Relaxed point defects in ScHf3N2 (P-3m1)

Each is one defect in a periodic cell, named by the atoms that it adds and removes. Nearby atoms may have rearranged, and its site needn't be the most stable one. Unless it was free, the lattice is the bulk crystal's, which may come from another functional.

One interstitial He atom (HeHf12N8Sc4), relaxed in r2SCAN with the lattice free:
25
Lattice="3.2336 5.6007 0 3.2382 -5.6034 0.0126 -0.0202 0.0117 -10.4021" pbc="T T T"
N 3.106 0.038 -10.394
N 4.754 2.893 -10.394
Sc 3.218 -1.857 -9.19
Hf 4.755 0.989 -9.166
Hf 1.524 1.092 -9.231
Hf 3.051 3.736 -9.231
He 1.598 -0.922 -8.447
Hf 3.182 -3.691 -6.46
Hf 4.789 -0.909 -6.46
Sc 3.162 1.909 -6.489
Hf 1.566 -0.903 -6.373
N 4.788 -2.763 -5.219
N 3.166 0.032 -5.2
N 6.411 0.033 -5.198
N 4.789 2.844 -5.2
Hf 1.55 0.981 -3.956
Hf 4.781 0.974 -3.973
Hf 3.16 3.769 -3.956
Sc 3.174 -1.832 -3.927
Hf 3.146 -3.699 -1.272
Hf 1.544 -0.891 -1.285
Hf 4.778 -0.874 -1.272
Sc 3.177 1.901 -1.308
N 4.779 -2.758 -0.059
N 6.42 0.028 0.003

One interstitial B atom (BHf36N24Sc12, net moment 2.2 μB), relaxed in r2SCAN with the lattice free:
73
Lattice="0 0 10.4215 9.6751 5.5859 0 -9.6751 5.5859 0" pbc="T T T"
Hf -1.615 0.933 1.187
Hf -3.215 3.721 1.248
Hf 3.219 3.721 1.248
Hf -8.057 6.519 1.187
Hf -4.842 6.51 1.248
Hf -1.613 6.525 1.248
Hf 1.617 6.525 1.248
Hf 4.846 6.51 1.248
Hf 0.002 9.305 1.187
Sc -6.424 3.709 1.253
Sc 0.002 3.751 1.253
Sc -3.247 9.295 1.253
B -9.673 5.585 2.593
Sc -3.247 1.875 3.933
Hf -1.613 4.646 3.938
Hf 1.617 4.646 3.938
Hf -4.842 4.66 3.938
Hf 4.846 4.66 3.938
Hf -3.215 7.45 3.938
Sc 0.002 7.419 3.933
Hf 3.219 7.45 3.938
Sc -6.424 7.461 3.933
Hf 0.002 1.866 3.999
Hf -8.057 4.652 3.999
Hf -1.615 10.238 3.999
N -4.844 2.797 5.2
N -1.625 2.786 5.211
N 1.629 2.786 5.211
N -6.446 5.601 5.211
N -3.223 5.585 5.201
N 0.002 5.575 5.2
N 3.227 5.585 5.201
N 6.45 5.601 5.211
N -4.827 8.383 5.2
N -1.598 8.369 5.211
N 1.602 8.369 5.211
N -9.673 5.585 5.337
Hf -3.229 3.723 6.448
Hf 3.233 3.723 6.448
Hf -4.833 6.521 6.448
Hf -1.607 6.511 6.448
Hf 1.611 6.511 6.448
Hf 4.837 6.521 6.448
Hf -1.632 0.943 6.463
Sc -6.438 3.717 6.469
Sc 0.002 3.735 6.469
Hf -8.039 6.529 6.463
Sc -3.233 9.303 6.469
Hf 0.002 9.284 6.463
Sc -3.233 1.867 9.138
Hf 0.002 1.886 9.145
Hf -8.039 4.642 9.145
Sc 0.002 7.435 9.138
Sc -6.438 7.453 9.138
Hf -1.632 10.228 9.145
Hf -4.833 4.649 9.16
Hf 4.837 4.649 9.16
Hf -1.607 4.659 9.16
Hf 1.611 4.659 9.16
Hf -3.229 7.447 9.16
Hf 3.233 7.447 9.16
N -9.673 5.585 10.27
N -4.827 2.787 10.407
N -1.598 2.802 10.397
N 1.602 2.802 10.397
N -6.446 5.569 10.397
N -3.223 5.585 10.406
N 0.002 5.595 10.407
N 3.227 5.585 10.406
N 6.45 5.569 10.397
N -4.844 8.373 10.407
N -1.625 8.384 10.397
N 1.629 8.384 10.397

One interstitial C atom (CHf36N24Sc12, net moment 1.7 μB), relaxed in r2SCAN with the lattice free:
73
Lattice="0 0 10.4034 9.6661 5.5807 0 -9.6661 5.5807 0" pbc="T T T"
Hf -1.581 0.92 1.218
Hf 1.585 0.92 1.218
Hf 0.002 9.34 1.218
Sc -6.419 3.713 1.255
Hf -3.21 3.726 1.251
Hf 3.214 3.726 1.251
Sc 6.423 3.713 1.255
Sc 0.002 3.753 1.255
Hf -4.837 6.508 1.251
Hf -1.614 6.526 1.251
Hf 1.618 6.526 1.251
Hf 4.84 6.508 1.251
C 0.002 0.006 2.592
Sc -3.243 1.88 3.93
Sc 3.247 1.88 3.93
Hf -1.614 4.648 3.934
Hf 1.618 4.648 3.934
Hf -4.837 4.666 3.934
Hf 4.84 4.666 3.934
Hf -3.21 7.447 3.934
Sc 0.002 7.421 3.93
Hf 3.214 7.447 3.934
Hf 0.002 1.834 3.967
Hf -8.081 4.673 3.967
Hf 8.085 4.673 3.967
N -4.842 2.803 5.193
N -1.616 2.793 5.203
N 1.62 2.793 5.203
N 4.846 2.803 5.193
N -6.442 5.595 5.203
N -3.22 5.587 5.193
N 0.002 5.574 5.193
N 3.224 5.587 5.193
N 6.446 5.595 5.203
N -1.602 8.374 5.203
N 1.606 8.374 5.203
N 0.002 0.006 5.33
Hf -1.634 0.951 6.449
Hf 1.638 0.951 6.449
Hf -3.224 3.722 6.441
Hf 3.228 3.722 6.441
Hf -4.833 6.523 6.441
Hf -1.603 6.516 6.441
Hf 1.607 6.516 6.441
Hf 4.837 6.523 6.441
Hf 0.002 9.279 6.449
Sc -6.438 3.724 6.453
Sc 0.002 3.732 6.453
Sc 6.442 3.724 6.453
Sc -3.224 1.869 9.135
Hf 0.002 1.895 9.14
Sc 3.228 1.869 9.135
Hf -8.028 4.643 9.14
Hf 8.032 4.643 9.14
Hf -4.833 4.651 9.148
Hf -1.603 4.658 9.148
Hf 1.607 4.658 9.148
Hf 4.837 4.651 9.148
Sc 0.002 7.442 9.135
Hf -3.224 7.452 9.148
Hf 3.228 7.452 9.148
N 0.002 0.006 10.258
N -4.82 2.79 10.395
N -1.602 2.8 10.385
N 1.606 2.8 10.385
N 4.824 2.79 10.395
N -6.442 5.579 10.385
N -3.22 5.587 10.395
N 0.002 5.6 10.395
N 3.224 5.587 10.395
N 6.446 5.579 10.385
N -1.616 8.381 10.385
N 1.62 8.381 10.385

One interstitial F atom (FHf36N24Sc12, net moment 3.9 μB), relaxed in r2SCAN with the lattice free:
73
Lattice="-0.009 0.0052 10.3786 9.68 5.5959 -0.0055 -9.6738 5.5852 0.0111" pbc="T T T"
N -3.234 5.582 0.005
N 6.464 5.587 -0.004
N 1.617 8.362 0.002
Hf -3.228 3.718 1.248
Sc -0.018 3.725 1.24
Hf 3.252 3.712 1.214
Hf -8.046 6.485 1.225
Hf -4.858 6.519 1.248
Hf -1.617 6.509 1.248
Hf 1.615 6.498 1.241
Hf 4.853 6.513 1.239
Hf 8.077 6.52 1.235
Hf 0.01 9.294 1.244
Sc -3.214 9.312 1.272
Sc 3.225 9.296 1.267
F 1.608 2.786 2.59
Hf -4.841 4.649 3.943
Hf -1.6 4.639 3.943
Hf 4.819 4.649 3.94
Hf 8.043 4.656 3.936
Hf -3.229 7.44 3.943
Sc 6.437 7.441 3.914
Sc -0.003 7.458 3.919
Hf 3.212 7.46 3.942
Hf 1.607 10.255 3.945
Hf -0.036 1.86 3.967
Hf 1.588 4.673 3.967
Sc -6.439 7.433 3.951
N -1.621 2.771 5.2
N 1.6 2.791 5.225
N -6.452 5.582 5.198
N -3.224 5.576 5.187
N 0.007 5.59 5.2
N 3.206 5.594 5.195
N 6.433 5.582 5.179
N 9.656 5.595 5.189
N -4.843 8.369 5.198
N -1.622 8.376 5.188
N 1.606 8.392 5.184
N 4.832 8.385 5.183
Hf -3.228 3.707 6.432
Hf 3.221 3.719 6.432
Hf -8.067 6.509 6.443
Hf -4.842 6.51 6.44
Hf -1.608 6.514 6.432
Hf 1.602 6.536 6.443
Hf 4.833 6.523 6.426
Hf 8.038 6.513 6.437
Hf -0.01 9.306 6.432
Sc -0.009 3.72 6.469
Sc -3.235 9.303 6.457
Sc 3.223 9.318 6.452
Hf -0.014 1.859 9.127
Hf -4.859 4.649 9.138
Hf -1.625 4.653 9.131
Hf 1.6 4.654 9.127
Hf 4.85 4.661 9.116
Sc -6.458 7.443 9.101
Sc -0.009 7.441 9.113
Hf -3.238 7.456 9.138
Hf 3.223 7.453 9.133
Sc 6.449 7.456 9.107
Hf -1.619 10.236 9.138
Hf 1.612 10.223 9.122
N 1.608 2.787 10.334
N -1.623 2.794 10.372
N 4.828 2.806 10.359
N -6.473 5.573 10.37
N -0.015 5.581 10.372
N 3.232 5.579 10.364
N -1.619 8.374 10.382
N 4.835 8.383 10.376
N 0.008 11.165 10.37

One interstitial O atom (Hf36N24OSc12, net moment 4.1 μB), relaxed in r2SCAN with the lattice free:
73
Lattice="0.0001 0 10.3786 9.6628 5.582 0 0.0027 11.1592 0" pbc="T T T"
N 6.437 5.571 0.001
N 1.607 8.359 0.001
N 6.435 11.152 -0.001
Hf 1.605 6.504 1.233
Hf 4.824 6.503 1.247
Hf 8.043 6.5 1.233
Hf 6.438 9.289 1.248
Hf 4.814 12.088 1.24
Hf 8.05 12.082 1.248
Hf 9.656 14.872 1.247
Hf 1.617 0.962 1.255
Sc 0.012 3.7 1.267
Hf 3.185 3.679 1.255
Sc 3.216 9.288 1.272
Sc 6.44 14.872 1.272
O 1.607 2.779 2.59
Hf 0.028 1.879 3.926
Sc 3.202 1.858 3.914
Hf 1.597 4.596 3.926
Hf 4.833 4.64 3.947
Hf 3.223 7.427 3.933
Sc 6.439 7.427 3.908
Hf 1.611 10.213 3.947
Hf 4.829 10.217 3.933
Hf 8.065 10.211 3.94
Hf 6.442 13.011 3.933
Sc 9.663 13.011 3.908
Hf 8.055 15.796 3.933
N 0.012 5.564 5.191
N 3.211 5.568 5.189
N 6.439 5.569 5.18
N 9.657 5.578 5.189
N 8.06 8.35 5.191
N 1.61 8.358 5.18
N 4.831 8.361 5.183
N 3.223 11.149 5.188
N 6.444 11.147 5.181
N 4.832 13.936 5.188
N 8.05 13.937 5.183
N 1.606 2.779 5.266
Hf 3.227 3.706 6.437
Hf 1.603 6.502 6.421
Hf 4.836 6.505 6.431
Hf 8.044 6.503 6.421
Hf 6.447 9.28 6.429
Hf 1.617 12.072 6.437
Hf 4.826 12.081 6.424
Hf 8.062 12.079 6.429
Hf 9.66 14.861 6.431
Sc 3.222 9.289 6.453
Sc 9.657 9.292 6.465
Sc 6.443 14.867 6.453
Hf 1.599 4.646 9.122
Hf 4.833 4.637 9.138
Hf 3.219 7.438 9.128
Sc 6.437 7.432 9.106
Hf 9.649 7.434 9.122
Hf 1.614 10.215 9.138
Hf 4.817 10.221 9.13
Hf 8.053 10.218 9.135
Sc 3.222 13.007 9.094
Hf 6.433 13.019 9.13
Sc 9.657 13.011 9.106
Hf 8.044 15.795 9.128
N 1.607 2.779 10.293
N 4.817 2.79 10.368
N 3.22 5.562 10.37
N 4.829 8.363 10.376
N 8.047 8.363 10.371
N 0.006 11.15 10.37
N 3.205 11.153 10.368
N 9.657 11.15 10.371
N 8.048 13.938 10.376

One interstitial H atom (HHf36N24Sc12, net moment 2.5 μB), relaxed in r2SCAN with the lattice free:
73
Lattice="0.0026 0.0015 10.3697 9.6807 5.5891 0.0032 -9.6824 5.5921 -0.0016" pbc="T T T"
Hf -1.614 0.937 1.215
Hf 1.627 0.943 1.216
Sc -6.446 3.736 1.24
Hf -3.222 3.722 1.215
Sc -0.007 3.721 1.23
Hf 3.255 3.718 1.201
Hf -4.83 6.53 1.214
Hf -1.596 6.526 1.216
Hf 1.621 6.548 1.201
Hf 4.844 6.522 1.217
Sc -3.215 9.319 1.242
Hf 0.012 9.322 1.216
H 1.629 4.666 1.947
Sc -3.213 1.871 3.893
Hf 0.013 1.872 3.92
Hf -8.049 4.669 3.918
Hf -4.83 4.664 3.919
Hf -1.598 4.664 3.92
Hf 1.626 4.664 3.905
Hf 4.862 4.661 3.918
Sc -6.44 7.46 3.89
Hf -3.209 7.465 3.92
Sc 0.012 7.462 3.891
Hf 3.241 7.468 3.918
Hf -1.604 10.255 3.921
N -4.826 2.802 5.158
N -1.596 2.804 5.157
N 1.628 2.814 5.16
N 4.852 2.802 5.158
N -9.667 5.598 5.159
N -6.441 5.599 5.158
N -3.214 5.599 5.16
N 0.025 5.591 5.16
N 3.23 5.59 5.16
N 6.468 5.597 5.161
N -1.6 8.392 5.16
N 1.627 8.39 5.158
Hf -1.605 0.941 6.401
Hf 1.633 0.946 6.402
Sc -6.44 3.736 6.425
Hf -3.214 3.728 6.401
Sc 0.013 3.733 6.427
Hf 3.243 3.726 6.402
Hf -4.832 6.532 6.401
Hf -1.591 6.53 6.402
Hf 1.622 6.534 6.402
Hf 4.855 6.529 6.402
Sc -3.213 9.324 6.427
Hf 0.013 9.319 6.402
Sc -3.221 1.866 9.077
Hf 0.01 1.874 9.101
Hf -8.05 4.669 9.101
Hf -4.833 4.662 9.101
Hf -1.598 4.66 9.101
Hf 1.621 4.661 9.07
Hf 4.861 4.661 9.101
Sc -6.44 7.46 9.074
Hf -3.21 7.463 9.103
Sc 0.012 7.462 9.076
Hf 3.241 7.468 9.101
Hf -1.607 10.253 9.103
N 0.01 0.008 10.345
N -4.831 2.804 10.342
N -1.611 2.796 10.339
N 1.625 2.815 10.345
N -6.439 5.601 10.342
N -3.214 5.593 10.345
N 0.024 5.588 10.345
N 3.226 5.588 10.34
N 6.467 5.592 10.345
N -4.816 8.383 10.338
N -1.597 8.393 10.344
N 1.624 8.407 10.34
